Relaxed surfaces of ZrNb2 (I4/mmm)

Miller indices refer to the conventional cell with roughly a = 3.4 Å, c = 10.3 Å. A slab's termination, or an adsorbate's site, needn't be the most stable one. Unless it was free, the lattice is the bulk crystal's, which may come from another functional.

A (110) slab with H added as an adsorbate (HNb16Zr8), relaxed in RPBE with the first 12 atoms held:
25
Lattice="2.4087 5.2168 0 -7.2261 5.2168 0 0 0 22.2261" pbc="T T F"
Zr 0 0 6.285
Zr -2.409 5.217 6.285
Nb -2.409 1.921 6.391
Nb 0 3.296 6.391
Nb -4.817 7.138 6.391
Nb -2.409 8.512 6.391
Nb 0 1.857 8.634
Nb -2.409 3.36 8.634
Zr -4.817 5.217 8.638
Zr 0 5.217 8.638
Nb -2.409 7.073 8.634
Nb -4.817 8.577 8.634
Nb -2.414 1.845 11.083
Nb 0.013 3.344 11.093
Zr -7.224 5.219 11.056
Zr -2.411 5.211 11.082
Nb -4.816 7.065 11.114
Nb -2.416 8.574 11.101
Nb -0.004 1.871 13.33
Nb -2.422 3.292 13.328
Nb -2.356 7.126 13.328
Zr 0.029 5.2 13.431
Nb -4.819 8.489 13.382
Zr -4.822 5.223 13.474
H -5.553 7.01 14.523

A (110) slab with H added as an adsorbate (HNb16Zr8), relaxed in RPBE with the first 12 atoms held:
25
Lattice="2.4087 5.2168 0 -7.2261 5.2168 0 0 0 22.2261" pbc="T T F"
Zr 0 0 6.285
Zr -2.409 5.217 6.285
Nb -2.409 1.921 6.391
Nb 0 3.296 6.391
Nb -4.817 7.138 6.391
Nb -2.409 8.512 6.391
Nb 0 1.857 8.634
Nb -2.409 3.36 8.634
Zr -4.817 5.217 8.638
Zr 0 5.217 8.638
Nb -2.409 7.073 8.634
Nb -4.817 8.577 8.634
Nb -2.409 1.853 11.094
Nb -0.004 3.349 11.087
Zr -2.407 5.22 11.068
Zr 2.408 5.213 11.061
Nb -4.83 7.077 11.089
Nb -2.41 8.586 11.1
Nb -2.387 3.287 13.303
Nb -2.462 7.154 13.326
Nb 0.033 1.82 13.388
Zr -4.774 5.243 13.415
Zr 0.023 5.199 13.437
Nb -4.846 8.602 13.4
H 1.984 5.223 14.394
